Relaxed structures: I4/mmm NbPd3(101) on Fm-3m Cu(111)

4 cells of NbPd3(101) on 12 of Cu(111), with [010] along [01-1]; the film is strained by −1.7% and −2.8% in the plane and +2.7% along its normal. The learned potential PET-MAD placed the film on the substrate, for up to three pairs of terminations. DFT then relaxed up to 6 Å on each side of the interface, with the rest of the substrate held and the rest of the film rigid, and the same atoms of each slab alone.

The interface (72 Cu, 16 Nb and 48 Pd atoms), relaxed in r2SCAN+rVV10:
136
Lattice="-3.7859 -6.5574 0 7.5718 -4.3716 0 0 0 38.4" pbc="T T F"
Cu 1.262 -8.019 6.535
Cu 3.787 -8.019 6.535
Cu -2.523 -5.834 6.535
Cu 0.001 -5.834 6.535
Cu 2.524 -5.834 6.535
Cu 5.048 -5.834 6.535
Cu -1.261 -3.648 6.535
Cu 1.262 -3.648 6.535
Cu 3.786 -3.648 6.535
Cu 6.31 -3.648 6.535
Cu 0.001 -1.462 6.535
Cu 2.525 -1.462 6.535
Cu 3.786 -9.477 8.563
Cu 0 -7.291 8.563
Cu 2.524 -7.291 8.563
Cu 5.048 -7.291 8.563
Cu -1.262 -5.106 8.563
Cu 1.262 -5.106 8.563
Cu 3.786 -5.106 8.563
Cu 6.31 -5.106 8.563
Cu 0 -2.92 8.563
Cu 2.524 -2.92 8.563
Cu 5.048 -2.92 8.563
Cu 1.262 -0.734 8.563
Cu 0.005 -8.741 10.596
Cu 2.529 -8.741 10.596
Cu -3.781 -6.555 10.596
Cu -1.257 -6.555 10.596
Cu 1.267 -6.555 10.596
Cu 3.791 -6.555 10.596
Cu -2.519 -4.369 10.596
Cu 0.005 -4.369 10.596
Cu 2.529 -4.369 10.596
Cu 5.053 -4.369 10.596
Cu -1.257 -2.184 10.596
Cu 1.267 -2.184 10.596
Cu 2.539 -10.199 12.643
Cu 1.27 -8.023 12.64
Cu 3.781 -8.031 12.628
Cu 0.015 -5.809 12.628
Cu 5.052 -5.82 12.618
Cu -1.245 -3.638 12.642
Cu 1.273 -3.649 12.645
Cu 2.522 -1.459 12.619
Cu -2.511 -5.826 12.665
Cu 2.532 -5.835 12.664
Cu 3.798 -3.639 12.651
Cu 0.007 -1.464 12.651
Cu 5 -7.28 14.598
Cu -0.027 -7.243 14.597
Cu 1.282 -9.472 14.708
Cu 3.757 -9.479 14.74
Cu 2.507 -7.31 14.702
Cu -1.247 -5.066 14.705
Cu 1.257 -5.065 14.738
Cu 3.774 -5.074 14.708
Cu 6.291 -5.08 14.667
Cu 0.016 -2.925 14.713
Cu 2.501 -2.904 14.674
Cu 1.236 -0.728 14.708
Cu 6.209 -6.584 16.544
Cu 5.029 -8.665 16.646
Cu -0.018 -8.637 16.55
Cu 1.187 -6.576 16.636
Cu -1.277 -6.545 16.69
Cu 3.77 -6.55 16.695
Cu 5.083 -4.368 16.821
Cu 7.52 -4.429 16.82
Cu 2.548 -4.301 16.828
Cu 1.285 -2.213 16.84
Cu 2.646 -8.708 17.449
Cu 0.027 -4.498 17.427
Pd 2.361 -6.036 18.691
Pd -2.442 -5.609 18.69
Pd 4.172 -2.948 18.715
Pd -0.431 -2.177 18.718
Nb -0.091 -6.917 19.245
Nb 4.662 -7.423 19.262
Nb 6.486 -4.143 19.469
Nb 1.763 -3.577 19.475
Pd 2.186 -8.19 20.281
Pd -0.666 -4.391 20.283
Pd 4.076 -4.967 20.394
Pd 1.274 -1.077 20.389
Pd 4.432 -9.471 21.247
Pd 1.565 -5.696 21.249
Pd 6.324 -6.252 21.281
Pd 3.51 -2.381 21.278
Pd 3.837 -6.997 22.142
Pd -0.876 -6.416 22.142
Pd 5.759 -3.697 22.146
Pd 1.015 -3.171 22.146
Nb 1.392 -7.742 23.038
Nb 3.284 -4.476 23.024
Nb -1.452 -3.925 23.037
Nb 0.452 -0.639 23.024
Pd 3.664 -9.061 23.918
Pd 5.554 -5.779 23.913
Pd 0.826 -5.233 23.918
Pd 2.715 -1.954 23.913
Pd 3.082 -6.538 24.817
Pd -1.651 -5.991 24.817
Pd 4.975 -3.259 24.817
Pd 0.242 -2.713 24.817
Pd 5.335 -7.838 25.722
Pd 0.602 -7.291 25.722
Pd 7.228 -4.559 25.722
Pd 2.495 -4.013 25.722
Nb 2.865 -8.596 26.614
Nb 4.758 -5.318 26.614
Nb 0.026 -4.771 26.614
Nb 1.919 -1.492 26.614
Pd 2.289 -6.079 27.494
Pd -2.443 -5.532 27.494
Pd 4.182 -2.8 27.494
Pd -0.55 -2.253 27.494
Pd 4.549 -7.385 28.379
Pd -0.184 -6.839 28.379
Pd 6.442 -4.106 28.379
Pd 1.709 -3.56 28.379
Pd 2.085 -8.146 29.255
Pd 3.978 -4.867 29.255
Pd -0.754 -4.321 29.255
Pd 1.139 -1.042 29.255
Nb 4.342 -9.448 30.241
Nb 6.235 -6.169 30.241
Nb 1.503 -5.623 30.241
Nb 3.396 -2.344 30.241
Pd 3.788 -6.944 31.023
Pd -0.944 -6.397 31.023
Pd 5.681 -3.665 31.023
Pd 0.949 -3.119 31.023
Pd 1.276 -7.684 31.926
Pd 3.169 -4.405 31.926
Pd -1.563 -3.859 31.926
Pd 0.33 -0.58 31.926

The strained slab of I4/mmm NbPd3(101) alone (16 Nb and 48 Pd atoms), relaxed in r2SCAN+rVV10:
64
Lattice="-3.7859 -6.5574 0 7.5718 -4.3716 0 0 0 26.88" pbc="T T F"
Pd 2.281 -6.081 6.771
Pd -2.451 -5.534 6.771
Pd 4.174 -2.802 6.771
Pd -0.559 -2.256 6.771
Nb 4.611 -7.426 7.725
Nb -0.121 -6.88 7.725
Nb 6.504 -4.147 7.725
Nb 1.772 -3.601 7.725
Pd 2.196 -8.218 8.435
Pd 4.089 -4.939 8.435
Pd -0.643 -4.393 8.435
Pd 1.25 -1.114 8.435
Pd 4.431 -9.508 9.417
Pd 6.324 -6.229 9.417
Pd 1.591 -5.683 9.417
Pd 3.484 -2.404 9.417
Pd 3.836 -6.979 10.319
Pd -0.896 -6.432 10.319
Pd 5.729 -3.7 10.319
Pd 0.997 -3.154 10.319
Nb 1.38 -7.746 11.229
Nb 3.273 -4.468 11.229
Nb -1.459 -3.921 11.229
Nb 0.434 -0.643 11.229
Pd 3.641 -9.052 12.095
Pd 5.534 -5.773 12.095
Pd 0.802 -5.227 12.095
Pd 2.695 -1.948 12.095
Pd 3.056 -6.529 12.999
Pd -1.676 -5.982 12.999
Pd 4.949 -3.25 12.999
Pd 0.217 -2.704 12.999
Pd 5.309 -7.829 13.905
Pd 0.577 -7.282 13.905
Pd 7.202 -4.55 13.905
Pd 2.47 -4.004 13.905
Nb 2.839 -8.587 14.796
Nb 4.732 -5.309 14.796
Nb 0 -4.762 14.796
Nb 1.893 -1.484 14.796
Pd 2.263 -6.07 15.677
Pd -2.469 -5.523 15.677
Pd 4.157 -2.791 15.677
Pd -0.576 -2.244 15.677
Pd 4.523 -7.376 16.561
Pd -0.209 -6.83 16.561
Pd 6.416 -4.097 16.561
Pd 1.684 -3.551 16.561
Pd 2.059 -8.137 17.437
Pd 3.952 -4.858 17.437
Pd -0.78 -4.312 17.437
Pd 1.113 -1.033 17.437
Nb 4.316 -9.439 18.424
Nb 6.209 -6.16 18.424
Nb 1.477 -5.614 18.424
Nb 3.37 -2.335 18.424
Pd 3.762 -6.935 19.206
Pd -0.97 -6.388 19.206
Pd 5.655 -3.656 19.206
Pd 0.923 -3.11 19.206
Pd 1.251 -7.675 20.109
Pd 3.144 -4.396 20.109
Pd -1.589 -3.85 20.109
Pd 0.304 -0.571 20.109

The interface (72 Cu, 16 Nb and 48 Pd atoms), relaxed in r2SCAN+rVV10:
136
Lattice="-3.7859 -6.5574 0 7.5718 -4.3716 0 0 0 38.4" pbc="T T F"
Cu 1.262 -8.019 6.538
Cu 3.787 -8.019 6.538
Cu -2.523 -5.834 6.538
Cu 0.001 -5.834 6.538
Cu 2.524 -5.834 6.538
Cu 5.048 -5.834 6.538
Cu -1.261 -3.648 6.538
Cu 1.262 -3.648 6.538
Cu 3.786 -3.648 6.538
Cu 6.31 -3.648 6.538
Cu 0.001 -1.462 6.538
Cu 2.525 -1.462 6.538
Cu 3.786 -9.477 8.565
Cu 0 -7.291 8.565
Cu 2.524 -7.291 8.565
Cu 5.048 -7.291 8.565
Cu -1.262 -5.106 8.565
Cu 1.262 -5.106 8.565
Cu 3.786 -5.106 8.565
Cu 6.31 -5.106 8.565
Cu 0 -2.92 8.565
Cu 2.524 -2.92 8.565
Cu 5.048 -2.92 8.565
Cu 1.262 -0.734 8.565
Cu 0.005 -8.741 10.598
Cu 2.529 -8.741 10.598
Cu -3.781 -6.555 10.598
Cu -1.257 -6.555 10.598
Cu 1.267 -6.555 10.598
Cu 3.791 -6.555 10.598
Cu -2.519 -4.369 10.598
Cu 0.005 -4.369 10.598
Cu 2.529 -4.369 10.598
Cu 5.053 -4.369 10.598
Cu -1.257 -2.184 10.598
Cu 1.267 -2.184 10.598
Cu 1.255 -7.996 12.622
Cu 3.798 -8.013 12.647
Cu -2.51 -5.848 12.629
Cu 0.009 -5.833 12.649
Cu 2.55 -5.822 12.63
Cu 3.762 -3.654 12.638
Cu -1.279 -3.641 12.622
Cu 1.264 -3.634 12.637
Cu 6.307 -3.643 12.637
Cu 0.001 -1.424 12.639
Cu -1.25 -8.019 12.689
Cu 5.062 -5.83 12.691
Cu 3.823 -9.507 14.637
Cu 2.5 -7.241 14.634
Cu -1.308 -5.098 14.638
Cu 1.312 -5.106 14.643
Cu -0.057 -2.859 14.578
Cu 4.975 -2.89 14.58
Cu -2.535 -7.277 14.742
Cu 3.776 -5.09 14.745
Cu 5.012 -7.298 14.78
Cu -0.006 -7.247 14.78
Cu 6.32 -5.059 14.777
Cu 2.499 -2.938 14.771
Cu 2.521 -8.775 16.414
Cu 0.024 -4.343 16.424
Cu 5.021 -4.229 16.695
Cu 1.13 -2.232 16.682
Cu -0.017 -8.685 16.813
Cu 3.69 -6.556 16.834
Cu 6.251 -6.569 16.808
Cu -1.312 -6.478 16.838
Cu 1.253 -6.523 16.942
Cu 5.016 -8.751 16.957
Cu 7.485 -4.466 17.524
Cu 2.557 -4.252 17.542
Nb 2.943 -8.597 18.766
Nb 4.933 -5.483 18.833
Nb 0.072 -4.845 18.77
Nb 2.15 -1.551 18.831
Pd 2.413 -6.14 19.399
Pd -2.327 -5.601 19.4
Pd 4.329 -2.939 19.37
Pd -0.351 -2.31 19.365
Pd 4.708 -7.492 20.429
Pd -0.006 -6.918 20.433
Pd 6.602 -4.172 20.388
Pd 1.849 -3.658 20.388
Pd 2.188 -8.208 21.335
Pd 4.078 -4.93 21.336
Pd -0.648 -4.375 21.334
Pd 1.244 -1.095 21.335
Nb 6.364 -6.234 22.231
Nb 3.517 -2.423 22.232
Nb 4.464 -9.525 22.25
Nb 1.632 -5.688 22.25
Pd 3.889 -7 23.11
Pd -0.843 -6.453 23.11
Pd 5.782 -3.724 23.1
Pd 1.052 -3.173 23.099
Pd 1.408 -7.758 24.007
Pd 3.303 -4.474 24.014
Pd -1.427 -3.926 24.007
Pd 0.462 -0.652 24.013
Pd 3.672 -9.061 24.914
Pd 5.565 -5.782 24.914
Pd 0.833 -5.236 24.914
Pd 2.726 -1.957 24.914
Nb 3.096 -6.541 25.805
Nb -1.637 -5.995 25.805
Nb 4.989 -3.262 25.805
Nb 0.256 -2.716 25.805
Pd 5.356 -7.848 26.695
Pd 0.624 -7.301 26.695
Pd 7.249 -4.569 26.695
Pd 2.516 -4.023 26.695
Pd 2.88 -8.605 27.578
Pd 4.773 -5.326 27.578
Pd 0.041 -4.779 27.578
Pd 1.934 -1.501 27.578
Pd 2.306 -6.087 28.447
Pd -2.426 -5.54 28.447
Pd 4.199 -2.808 28.447
Pd -0.533 -2.262 28.447
Nb 4.571 -7.396 29.471
Nb -0.161 -6.849 29.471
Nb 6.464 -4.117 29.471
Nb 1.732 -3.571 29.471
Pd 2.089 -8.148 30.21
Pd 3.982 -4.869 30.21
Pd -0.75 -4.323 30.21
Pd 1.142 -1.044 30.21
Pd 4.365 -9.46 31.155
Pd 6.258 -6.182 31.155
Pd 1.525 -5.635 31.155
Pd 3.418 -2.357 31.155
Pd 3.791 -6.944 31.922
Pd -0.942 -6.397 31.922
Pd 5.684 -3.665 31.922
Pd 0.951 -3.119 31.922

The strained slab of I4/mmm NbPd3(101) alone (16 Nb and 48 Pd atoms), relaxed in r2SCAN+rVV10:
64
Lattice="-3.7859 -6.5574 0 7.5718 -4.3716 0 0 0 26.88" pbc="T T F"
Nb 2.915 -8.627 6.891
Nb 4.809 -5.349 6.891
Nb 0.077 -4.802 6.891
Nb 1.969 -1.523 6.891
Pd 2.417 -6.154 7.441
Pd -2.315 -5.607 7.441
Pd 4.31 -2.875 7.441
Pd -0.422 -2.329 7.441
Pd 4.684 -7.463 8.445
Pd -0.048 -6.917 8.444
Pd 6.578 -4.184 8.444
Pd 1.845 -3.637 8.445
Pd 2.17 -8.197 9.359
Pd 4.064 -4.918 9.359
Pd -0.669 -4.372 9.359
Pd 1.224 -1.093 9.359
Nb 4.435 -9.504 10.288
Nb 6.328 -6.226 10.288
Nb 1.595 -5.679 10.288
Nb 3.488 -2.401 10.288
Pd 3.854 -6.983 11.144
Pd -0.879 -6.437 11.144
Pd 5.747 -3.704 11.144
Pd 1.014 -3.158 11.144
Pd 1.376 -7.739 12.038
Pd 3.269 -4.46 12.038
Pd -1.463 -3.913 12.038
Pd 0.43 -0.635 12.038
Pd 3.639 -9.045 12.952
Pd 5.532 -5.767 12.952
Pd 0.8 -5.22 12.952
Pd 2.693 -1.942 12.952
Nb 3.063 -6.525 13.844
Nb -1.67 -5.979 13.844
Nb 4.956 -3.247 13.844
Nb 0.223 -2.7 13.844
Pd 5.323 -7.832 14.734
Pd 0.591 -7.286 14.734
Pd 7.216 -4.553 14.734
Pd 2.483 -4.007 14.734
Pd 2.847 -8.589 15.616
Pd 4.74 -5.31 15.616
Pd 0.008 -4.764 15.616
Pd 1.901 -1.485 15.616
Pd 2.273 -6.071 16.486
Pd -2.459 -5.525 16.486
Pd 4.166 -2.792 16.486
Pd -0.566 -2.246 16.486
Nb 4.538 -7.38 17.51
Nb -0.194 -6.834 17.51
Nb 6.431 -4.101 17.51
Nb 1.699 -3.555 17.51
Pd 2.056 -8.132 18.248
Pd 3.949 -4.854 18.248
Pd -0.783 -4.307 18.248
Pd 1.109 -1.028 18.248
Pd 4.332 -9.445 19.193
Pd 6.225 -6.166 19.193
Pd 1.492 -5.62 19.193
Pd 3.385 -2.341 19.193
Pd 3.758 -6.928 19.96
Pd -0.975 -6.382 19.96
Pd 5.651 -3.65 19.96
Pd 0.918 -3.103 19.96

The interface (72 Cu, 16 Nb and 48 Pd atoms), relaxed in r2SCAN+rVV10:
136
Lattice="-3.7859 -6.5574 0 7.5718 -4.3716 0 0 0 38.4" pbc="T T F"
Cu 1.262 -8.019 6.532
Cu 3.787 -8.019 6.532
Cu -2.523 -5.834 6.532
Cu 0.001 -5.834 6.532
Cu 2.524 -5.834 6.532
Cu 5.048 -5.834 6.532
Cu -1.261 -3.648 6.532
Cu 1.262 -3.648 6.532
Cu 3.786 -3.648 6.532
Cu 6.31 -3.648 6.532
Cu 0.001 -1.462 6.532
Cu 2.525 -1.462 6.532
Cu 3.786 -9.477 8.559
Cu 0 -7.291 8.559
Cu 2.524 -7.291 8.559
Cu 5.048 -7.291 8.559
Cu -1.262 -5.106 8.559
Cu 1.262 -5.106 8.559
Cu 3.786 -5.106 8.559
Cu 6.31 -5.106 8.559
Cu 0 -2.92 8.559
Cu 2.524 -2.92 8.559
Cu 5.048 -2.92 8.559
Cu 1.262 -0.734 8.559
Cu 0.005 -8.741 10.591
Cu 2.529 -8.741 10.591
Cu -3.781 -6.555 10.591
Cu -1.257 -6.555 10.591
Cu 1.267 -6.555 10.591
Cu 3.791 -6.555 10.591
Cu -2.519 -4.369 10.591
Cu 0.005 -4.369 10.591
Cu 2.529 -4.369 10.591
Cu 5.053 -4.369 10.591
Cu -1.257 -2.184 10.591
Cu 1.267 -2.184 10.591
Cu 2.551 -10.199 12.627
Cu 1.282 -8.018 12.631
Cu 3.791 -8.026 12.622
Cu 0.017 -5.819 12.622
Cu 5.059 -5.821 12.616
Cu -1.244 -3.65 12.632
Cu 1.279 -3.658 12.627
Cu 3.81 -3.648 12.646
Cu 0.021 -1.467 12.646
Cu 2.528 -1.462 12.615
Cu -2.497 -5.841 12.671
Cu 2.553 -5.837 12.669
Cu 5.007 -7.271 14.585
Cu -0.03 -7.25 14.584
Cu 6.305 -5.049 14.64
Cu 2.483 -2.927 14.643
Cu 1.304 -9.463 14.689
Cu 3.78 -9.472 14.72
Cu 2.527 -7.31 14.727
Cu -1.235 -5.082 14.73
Cu 1.264 -5.085 14.718
Cu 0.02 -2.946 14.691
Cu 1.24 -0.746 14.75
Cu 3.794 -5.065 14.75
Cu -0.048 -8.69 16.474
Cu 6.243 -6.531 16.473
Cu 5.057 -8.625 16.614
Cu 1.17 -6.615 16.606
Cu -1.27 -6.581 16.736
Cu 3.805 -6.532 16.738
Cu 7.518 -4.386 16.795
Cu 2.514 -4.313 16.799
Cu 5.088 -4.319 16.852
Cu 1.243 -2.239 16.86
Cu 2.649 -8.658 17.471
Cu -0.008 -4.521 17.464
Pd 2.294 -6.059 18.672
Pd -2.443 -5.524 18.672
Pd 4.167 -2.804 18.688
Pd -0.542 -2.218 18.689
Pd 4.493 -7.361 19.338
Pd -0.218 -6.779 19.339
Pd 6.405 -4.059 19.366
Pd 1.664 -3.527 19.367
Nb 2.065 -8.125 20.273
Nb 3.973 -4.86 20.253
Nb -0.77 -4.294 20.272
Nb 1.141 -1.021 20.253
Pd 4.332 -9.433 21.224
Pd 6.22 -6.148 21.214
Pd 1.495 -5.604 21.224
Pd 3.381 -2.324 21.214
Pd 3.777 -6.925 22.093
Pd -0.955 -6.377 22.093
Pd 5.664 -3.643 22.1
Pd 0.933 -3.094 22.1
Pd 1.294 -7.676 23.002
Pd 3.19 -4.4 22.994
Pd -1.545 -3.851 23.002
Pd 0.351 -0.574 22.994
Nb 3.559 -8.985 23.865
Nb 5.455 -5.706 23.865
Nb 0.721 -5.157 23.865
Nb 2.615 -1.882 23.865
Pd 2.995 -6.472 24.768
Pd -1.737 -5.926 24.768
Pd 4.888 -3.194 24.768
Pd 0.156 -2.647 24.768
Pd 5.244 -7.771 25.677
Pd 0.512 -7.224 25.677
Pd 7.137 -4.492 25.677
Pd 2.405 -3.946 25.677
Pd 2.765 -8.524 26.583
Pd 4.658 -5.246 26.583
Pd -0.075 -4.699 26.583
Pd 1.818 -1.421 26.583
Nb 2.187 -6.006 27.429
Nb -2.545 -5.46 27.429
Nb 4.08 -2.727 27.429
Nb -0.653 -2.181 27.429
Pd 4.455 -7.316 28.352
Pd -0.277 -6.769 28.352
Pd 6.348 -4.037 28.352
Pd 1.616 -3.491 28.352
Pd 1.964 -8.066 29.252
Pd 3.857 -4.787 29.252
Pd -0.875 -4.241 29.252
Pd 1.018 -0.962 29.252
Pd 4.213 -9.361 30.233
Pd 6.106 -6.083 30.233
Pd 1.373 -5.536 30.233
Pd 3.266 -2.258 30.233
Nb 3.64 -6.848 30.918
Nb -1.092 -6.302 30.918
Nb 5.533 -3.57 30.918
Nb 0.801 -3.023 30.918
Pd 1.298 -7.681 31.912
Pd 3.191 -4.402 31.912
Pd -1.542 -3.856 31.912
Pd 0.351 -0.577 31.912

The strained slab of I4/mmm NbPd3(101) alone (16 Nb and 48 Pd atoms), relaxed in r2SCAN+rVV10:
64
Lattice="-3.7859 -6.5574 0 7.5718 -4.3716 0 0 0 26.88" pbc="T T F"
Pd 2.284 -6.064 6.773
Pd -2.449 -5.518 6.773
Pd 4.176 -2.785 6.773
Pd -0.556 -2.237 6.773
Pd 4.5 -7.343 7.67
Pd -0.233 -6.796 7.67
Pd 6.392 -4.063 7.67
Pd 1.659 -3.518 7.67
Nb 2.061 -8.12 8.444
Nb 3.954 -4.841 8.442
Nb -0.779 -4.295 8.443
Nb 1.114 -1.016 8.442
Pd 4.34 -9.437 9.422
Pd 6.233 -6.157 9.422
Pd 1.501 -5.611 9.422
Pd 3.394 -2.333 9.422
Pd 3.764 -6.918 10.311
Pd -0.969 -6.371 10.312
Pd 5.656 -3.639 10.312
Pd 0.924 -3.092 10.312
Pd 1.287 -7.673 11.195
Pd 3.18 -4.394 11.194
Pd -1.552 -3.848 11.195
Pd 0.34 -0.569 11.194
Nb 3.552 -8.981 12.067
Nb 5.445 -5.702 12.067
Nb 0.713 -5.156 12.067
Nb 2.606 -1.877 12.067
Pd 2.984 -6.467 12.97
Pd -1.749 -5.921 12.97
Pd 4.877 -3.188 12.97
Pd 0.145 -2.642 12.97
Pd 5.233 -7.766 13.879
Pd 0.5 -7.219 13.879
Pd 7.126 -4.487 13.879
Pd 2.393 -3.94 13.879
Pd 2.753 -8.519 14.785
Pd 4.646 -5.24 14.785
Pd -0.086 -4.694 14.785
Pd 1.807 -1.415 14.785
Nb 2.176 -6.001 15.631
Nb -2.557 -5.454 15.631
Nb 4.069 -2.722 15.631
Nb -0.664 -2.176 15.631
Pd 4.444 -7.311 16.554
Pd -0.288 -6.764 16.554
Pd 6.337 -4.032 16.554
Pd 1.605 -3.485 16.554
Pd 1.953 -8.06 17.454
Pd 3.846 -4.782 17.454
Pd -0.887 -4.235 17.454
Pd 1.006 -0.956 17.454
Pd 4.201 -9.356 18.435
Pd 6.094 -6.077 18.435
Pd 1.362 -5.531 18.435
Pd 3.255 -2.252 18.435
Nb 3.629 -6.843 19.12
Nb -1.103 -6.297 19.12
Nb 5.522 -3.564 19.12
Nb 0.79 -3.018 19.12
Pd 1.287 -7.675 20.114
Pd 3.18 -4.397 20.114
Pd -1.553 -3.85 20.114
Pd 0.34 -0.571 20.114
